Relaxed surfaces of B8S6O3 (C2)

Miller indices refer to the conventional cell with roughly a = 15.8 Å, b = 9.1 Å, c = 10.7 Å, beta = 110.8°. A slab's termination, or an adsorbate's site, needn't be the most stable one. Unless it was free, the lattice is the bulk crystal's, which may come from another functional.

A (001) slab (48 B, 18 O and 36 S atoms), relaxed in r2SCAN+rVV10 with the first 42 atoms held:
102
Lattice="9.1054 0 0 -4.5527 7.8893 0 0 0 30.4789" pbc="T T F"
B 0 0.002 11.129
B 3.046 0.003 11.132
B 6.076 0.003 11.129
B -1.516 2.629 11.122
B 1.517 2.634 11.133
B 4.561 2.63 11.12
B -3.033 5.254 11.127
B 0.006 5.254 11.14
B 3.035 5.261 11.137
B -1.517 2.628 12.822
B 1.52 2.636 12.831
B 4.559 2.635 12.818
B 0.009 5.259 12.838
B 3.037 5.261 12.836
B 6.07 5.255 12.826
B -4.552 7.887 12.829
B -1.507 7.886 12.827
B 1.523 7.886 12.83
S 0.003 1.753 13.663
S 3.042 1.753 13.653
S 6.071 1.755 13.659
S -1.517 4.381 13.662
S 1.522 4.382 13.683
S 4.555 4.382 13.667
S -3.028 7.012 13.661
S 0.007 7.012 13.675
S 3.04 7.014 13.678
B 3.237 1.713 16.842
O 4.15 2.723 16.796
O 3.588 0.382 16.859
O 1.898 2.064 16.896
B 5.48 2.999 16.903
O 5.851 4.332 16.851
B -1.934 4.699 16.974
O -1.512 5.994 16.977
B -1.934 7.289 16.98
B 0.927 1.1 17.052
O 6.451 2.035 17.058
B -1.315 2.387 17.112
O -0.964 3.717 17.095
O -3.254 7.656 17.103
O -0.403 1.376 17.158
O 1.372 0.347 6.84
B 3.322 5.61 6.839
O 1.982 5.959 6.839
O 4.228 6.623 6.766
B -3.549 6.902 6.845
O 3.673 4.281 6.905
O -2.574 5.934 6.924
B 2.691 0.712 6.985
O 3.116 2.004 7.03
B 2.701 3.3 7.006
B 1.008 4.999 6.986
O -0.323 5.278 7.042
B -1.238 6.286 7.02
O 1.376 3.667 7.065
O -0.893 7.616 7.073
S 1.525 0.878 10.3
S 4.559 0.877 10.286
S 7.593 0.875 10.283
S 0.003 3.508 10.292
S 3.035 3.509 10.299
S 6.075 3.507 10.277
S -1.511 6.136 10.303
S 1.519 6.134 10.3
S 4.556 6.136 10.296
S 1.521 2.349 20.299
S 4.56 2.35 20.294
S 7.596 2.353 20.308
S 0.007 4.982 20.287
S 3.042 4.98 20.28
S 6.08 4.981 20.297
S -1.514 7.611 20.298
S 1.524 7.611 20.28
S 4.557 7.611 20.294
B 0.008 1.47 21.138
B 3.04 1.474 21.132
B 6.075 1.468 21.129
B -1.506 4.109 21.137
B 1.525 4.108 21.125
B 4.556 4.107 21.126
B -3.033 6.736 21.132
B 0.011 6.733 21.126
B 3.038 6.733 21.125
B 0.006 1.474 22.835
B 3.042 1.474 22.831
B 6.076 1.472 22.828
B -1.51 4.106 22.833
B 1.524 4.105 22.825
B 4.559 4.105 22.825
B -3.029 6.733 22.831
B 0.007 6.734 22.826
B 3.039 6.733 22.824
S 1.525 0.597 23.669
S 4.559 0.597 23.667
S 7.593 0.595 23.666
S 0.008 3.228 23.668
S 3.042 3.228 23.664
S 6.076 3.227 23.664
S -1.51 5.859 23.668
S 1.523 5.857 23.664
S 4.557 5.857 23.664

A (100) slab (48 B, 18 O and 36 S atoms), relaxed in r2SCAN+rVV10:
102
Lattice="9.1054 0 0 0 10.6902 0 0 0 28.3233" pbc="T T F"
O 1.82 2.728 6.728
S 0.146 7.436 6.725
S 3.178 7.433 6.73
S 6.216 7.447 6.708
B 1.661 8.268 7.353
B 4.702 8.26 7.358
B 7.731 8.262 7.358
B 2.308 3.463 7.561
S 0.142 0.035 8.371
S 3.188 0.032 8.368
S 6.217 0.026 8.378
O 2.878 4.202 8.492
B 1.663 9.538 8.466
B 4.7 9.519 8.483
B 7.736 9.521 8.484
O 0.885 4.916 9.483
B 2.252 4.812 9.557
B 0.138 0.526 10.244
B 3.191 0.531 10.241
B 6.217 0.527 10.249
B 8.894 5.094 10.19
S 1.666 8.704 10.292
S 4.699 8.685 10.299
S 7.735 8.686 10.302
S 1.664 1.653 10.633
S 4.701 1.671 10.621
S 7.734 1.665 10.619
O 3.036 5.277 10.551
O 7.788 5.189 10.683
B 0.139 9.696 10.984
B 3.189 9.701 10.978
B 6.216 9.69 10.983
B 2.664 5.785 11.766
O 1.337 5.806 12.115
B 1.657 1.606 12.599
B 4.705 1.623 12.584
B 7.727 1.62 12.582
O 3.62 6.259 12.618
S 0.141 9.619 12.898
S 3.182 9.634 12.888
S 6.211 9.626 12.899
S 6.215 2.754 13.043
S 0.143 2.729 13.054
S 3.174 2.726 13.059
B 1.658 0.067 13.332
B 4.7 0.083 13.32
B 7.728 0.078 13.315
B 0.935 6.358 13.324
O 8.708 6.339 13.556
B 3.238 6.775 13.841
O 6.448 6.614 14.163
O 1.895 6.873 14.16
B 7.791 6.712 14.482
O 4.155 7.148 14.767
B 0.147 2.714 15.004
B 3.175 2.719 15.008
B 6.211 2.73 14.992
B 5.488 7.129 14.999
S 1.662 0.043 15.28
S 4.695 0.068 15.27
S 7.727 0.071 15.265
S 1.658 3.861 15.424
S 4.694 3.868 15.425
S 7.735 3.853 15.436
B 0.152 1.174 15.739
B 3.174 1.177 15.741
B 6.209 1.191 15.725
O 8.172 7.228 15.705
O 5.89 7.681 16.208
B 7.217 7.702 16.557
B 1.663 3.797 17.34
B 4.692 3.791 17.339
B 7.742 3.786 17.345
O 3.235 8.298 17.64
S 0.148 1.126 17.702
S 3.181 1.132 17.704
S 6.216 1.144 17.691
O 7.588 8.21 17.772
S 0.146 4.802 18.024
S 3.183 4.801 18.021
S 6.218 4.783 18.031
B 1.664 2.27 18.074
B 4.691 2.271 18.079
B 7.743 2.266 18.082
B 4.342 8.393 18.133
O 5.437 8.571 18.84
B 6.805 8.675 18.766
B 0.147 3.968 19.84
B 3.183 3.966 19.839
O 7.431 9.285 19.831
S 1.664 2.771 19.945
B 6.216 3.949 19.858
S 4.695 2.762 19.953
S 7.74 2.765 19.955
B 6.861 10.024 20.763
B 0.149 5.228 20.965
B 3.178 5.225 20.965
B 6.214 5.22 20.971
O 6.372 0.069 21.595
S 1.663 6.04 21.615
S 4.698 6.051 21.598
S 7.731 6.054 21.593

A (11-2) slab (72 B, 27 O and 54 S atoms), relaxed in r2SCAN+rVV10 with the first 65 atoms held:
153
Lattice="9.1087 0 0 -3.2761 17.1036 0 0 0 27.6127" pbc="T T F"
O 4.122 0.74 11.382
B -0.003 8.044 11.418
B 3.038 8.046 11.43
B 6.081 8.039 11.424
S 0.005 12.373 11.409
S 3.043 12.36 11.422
S 6.076 12.364 11.416
S 1.519 6.848 11.585
S 4.556 6.844 11.592
S 7.594 6.837 11.595
B -1.513 11.168 11.578
B 1.518 11.165 11.584
B 4.562 11.162 11.596
O 1.82 1.224 11.777
B 3.148 1.507 12.001
O 3.567 2.532 12.796
B -1.512 10.174 12.956
B 1.524 10.174 12.966
B 4.555 10.17 12.974
S -1.516 14.497 12.96
S 1.524 14.496 12.956
S 4.559 14.493 12.955
S 0.003 8.973 13.123
S 3.038 8.969 13.139
S 6.079 8.972 13.126
B 0.005 13.295 13.118
B 3.041 13.291 13.125
B 6.075 13.292 13.12
B 3.141 3.64 13.463
O 1.821 4.023 13.547
O 4.11 4.412 14.083
B 1.456 5.138 14.284
O 0.125 5.397 14.413
B 0.008 12.303 14.499
B 3.041 12.299 14.504
B 6.073 12.3 14.5
S -3.032 16.638 14.484
S 0.004 16.626 14.502
S 3.041 16.642 14.477
S -1.514 11.106 14.664
S 1.521 11.098 14.677
S 4.559 11.096 14.682
B -1.519 15.434 14.662
B 1.529 15.434 14.656
B 4.558 15.44 14.652
B 3.768 5.561 14.758
O 6.989 5.907 14.849
O 2.433 5.915 14.864
B -0.779 6.157 15.092
O 4.679 6.384 15.348
B 6.012 6.615 15.51
S 1.768 1.656 16.031
S 4.801 1.66 16.025
S 7.838 1.669 16.018
O -0.429 7.139 15.991
B -1.513 14.446 16.039
B 1.53 14.439 16.033
B 4.554 14.444 16.027
B 0.243 0.461 16.193
B 3.287 0.458 16.205
B 6.321 0.464 16.187
S 0.004 13.244 16.201
S 3.043 13.237 16.204
S 6.077 13.247 16.194
O 6.377 7.623 16.386
O 3.384 11.608 7.02
S 1.521 5.547 7.139
S 4.557 5.547 7.141
S 7.592 5.547 7.141
S 1.519 1.868 7.378
S 4.557 1.868 7.376
S 7.594 1.873 7.359
B 0.003 2.906 7.497
B 3.038 2.903 7.499
B 6.074 2.905 7.5
B 4.029 12.482 7.563
B 0.002 4.562 7.829
B 3.039 4.561 7.823
B 6.075 4.561 7.831
O 4.787 13.398 8.131
S 0.003 8.09 8.289
S 3.039 8.094 8.289
S 6.074 8.09 8.293
B 1.524 6.919 8.518
B 4.553 6.918 8.521
B 7.594 6.917 8.52
B 4.411 14.533 8.819
O 3.09 14.851 8.913
O 5.384 15.299 9.387
B 2.702 15.949 9.665
S 0.003 4.74 9.818
S 3.038 4.743 9.817
S 6.075 4.74 9.819
O 1.369 16.149 9.773
B 1.518 5.953 9.904
B 4.559 5.953 9.907
B 7.593 5.954 9.907
S -1.515 10.23 9.867
S 1.521 10.235 9.868
S 4.561 10.226 9.886
B 0.005 9.027 10.023
B 3.036 9.027 10.028
B 6.078 9.023 10.029
B 5.013 16.423 10.101
O -0.871 16.684 10.174
O 3.673 16.735 10.238
B 0.467 16.905 10.45
O 0.095 0.121 10.69
B 1.438 0.277 10.857
B -1.405 7.881 16.611
O -0.969 8.871 17.433
B -3.035 16.581 17.588
B 0.006 16.575 17.597
B 3.053 16.581 17.586
B 1.766 2.539 17.719
B 4.801 2.538 17.715
B 7.837 2.539 17.714
S 1.529 15.373 17.745
S 4.564 15.376 17.738
S 0.246 3.752 17.812
S 3.283 3.751 17.813
S 6.319 3.754 17.815
S -1.514 15.375 17.75
B -1.491 9.914 18.106
O 6.288 10.212 18.202
O -0.566 10.747 18.733
B 5.839 11.315 18.911
O 4.527 11.527 19.039
B 1.761 1.574 19.105
B 4.805 1.575 19.102
B 7.837 1.575 19.102
S 0.245 0.4 19.33
S 3.284 0.403 19.331
S 6.321 0.399 19.329
B -1.032 11.855 19.364
O -2.327 12.165 19.495
O 2.384 12.182 19.638
B 3.916 12.57 19.742
B 0.246 3.932 19.805
B 3.283 3.932 19.805
B 6.318 3.93 19.806
B 1.2 12.468 19.762
O -0.058 12.715 19.915
B 0.25 5.584 20.16
B 3.281 5.583 20.167
B 6.313 5.582 20.162
S 1.763 6.612 20.328
S 4.8 6.612 20.325
S 7.834 6.613 20.3
O 4.216 13.618 20.346
S 1.764 2.941 20.485
S 4.801 2.94 20.485
S 7.837 2.941 20.485

A (201) slab (72 B, 27 O and 54 S atoms), relaxed in r2SCAN+rVV10 with the first 64 atoms held:
153
Lattice="9.1054 0 0 -4.5527 15.3727 0 0 0 28.8441" pbc="T T F"
B 1.52 1.448 11.726
B 7.588 1.449 11.714
B 4.559 1.457 11.716
S 0.003 0.237 11.784
S 3.042 0.243 11.776
S 6.071 0.241 11.782
O -1.512 10.683 11.93
B 0.006 4.537 12.144
B 3.035 4.545 12.146
B 6.073 4.546 12.134
S -1.511 5.75 12.083
S 1.518 5.752 12.077
S 4.556 5.757 12.075
B -1.934 11.665 12.774
O -3.254 11.864 13.106
O -0.964 12.49 13.32
B 0.009 3.437 13.437
B 3.037 3.44 13.436
B 6.07 3.442 13.425
S 1.522 2.221 13.509
S 4.555 2.232 13.496
S 7.588 2.234 13.492
S 0.007 7.763 13.777
S 3.04 7.763 13.774
S 6.078 7.754 13.788
B -1.507 6.547 13.853
B 1.523 6.549 13.851
B 4.553 6.548 13.85
B -3.626 12.91 13.934
O 4.15 13.05 14.194
B -1.315 13.512 14.173
O -2.655 13.744 14.443
O 1.898 13.617 14.547
B 3.237 13.849 14.816
O -0.403 14.31 14.795
B -1.507 5.44 15.136
B 1.523 5.438 15.139
B 4.553 5.44 15.139
B 0.927 14.45 15.056
S 0.007 4.225 15.213
S 3.04 4.225 15.216
S 6.078 4.234 15.201
S -1.517 9.754 15.498
S 1.522 9.766 15.481
S 4.555 9.756 15.493
B 3.037 8.548 15.553
B 6.07 8.545 15.564
B 0.009 8.55 15.552
O 3.588 14.87 15.669
O 5.851 0.124 15.883
B 7.172 0.322 16.215
B 3.035 7.443 16.844
B 0.006 7.45 16.846
S -1.511 6.237 16.906
S 1.518 6.235 16.912
S 4.556 6.231 16.914
B 6.073 7.442 16.856
O 7.593 1.304 17.06
S -3.034 11.746 17.207
S 3.042 11.744 17.213
S 0.003 11.751 17.205
B -1.517 10.539 17.275
B 1.52 10.539 17.263
B 4.559 10.531 17.274
S -1.512 11.042 7.139
S 1.523 11.054 7.088
S 4.559 11.054 7.089
S -1.513 14.733 7.227
S 1.523 14.732 7.237
S 4.557 14.731 7.238
B -3.032 12.064 7.336
B 0.009 12.064 7.338
B 3.038 12.066 7.327
O 2.982 4.381 7.529
B -3.028 13.685 7.814
B 0.004 13.685 7.817
B 3.039 13.681 7.825
B 2.619 5.532 8.009
O 1.256 5.921 8.14
O 3.547 6.481 8.542
S 1.516 1.796 8.596
S 4.561 1.797 8.59
S 7.592 1.779 8.611
B 0.012 0.594 8.737
B 3.039 0.61 8.718
B 6.066 0.595 8.736
B 0.866 7.073 8.735
O -0.496 7.283 8.848
B 3.146 7.638 9.112
O 6.348 7.884 9.21
O 1.801 7.973 9.219
B -1.406 8.047 9.482
O 4.046 8.521 9.675
B 5.385 8.65 9.83
S -3.025 13.684 9.825
S 0 13.681 9.823
S 3.039 13.672 9.83
B -1.511 14.889 10.008
B 1.521 14.871 10.019
B 4.554 14.871 10.02
B 1.522 2.55 10.413
B 4.554 2.557 10.403
B 7.59 2.554 10.412
S 0.001 3.766 10.365
S 3.035 3.768 10.384
S 6.074 3.776 10.353
O -1.034 8.97 10.445
O 5.799 9.644 10.721
B -1.98 9.772 11.025
B 7.269 2.209 17.996
O 5.983 2.357 18.468
O -0.834 3.018 18.524
S -0.039 8.257 18.632
S 3.015 8.283 18.614
B -1.527 9.47 18.591
B 1.451 9.473 18.616
B 4.617 9.463 18.635
S 6.083 8.224 18.661
B -3.033 12.504 18.961
B 0 12.504 18.96
B 3.041 12.498 18.964
S -1.515 13.705 19.151
S 1.523 13.698 19.156
S 4.554 13.701 19.156
B 5.693 3.342 19.369
B -1.127 3.955 19.475
O 4.379 3.494 19.716
B 2.786 6.675 19.747
O 3.811 5.819 19.802
O 6.679 4.133 19.904
B 3.464 4.445 19.861
O 2.136 4.111 19.992
O -0.177 4.785 20.012
B 1.137 5.041 20.039
O 1.533 6.401 20.121
B -3.023 11.442 20.277
B -0.008 11.441 20.275
B 3.036 11.435 20.276
S -1.517 10.244 20.401
S 1.512 10.245 20.409
S 4.559 10.244 20.419
B -1.515 13.732 21.152
B 1.52 13.726 21.159
B 4.557 13.727 21.155
B -1.515 15.33 21.693
B 1.519 15.329 21.686
B 4.56 15.333 21.674
S -3.031 12.681 21.757
S 0.001 12.68 21.756
S 3.038 12.676 21.758
S 7.592 0.961 21.917
S 4.558 0.937 22
S 1.521 0.952 21.961
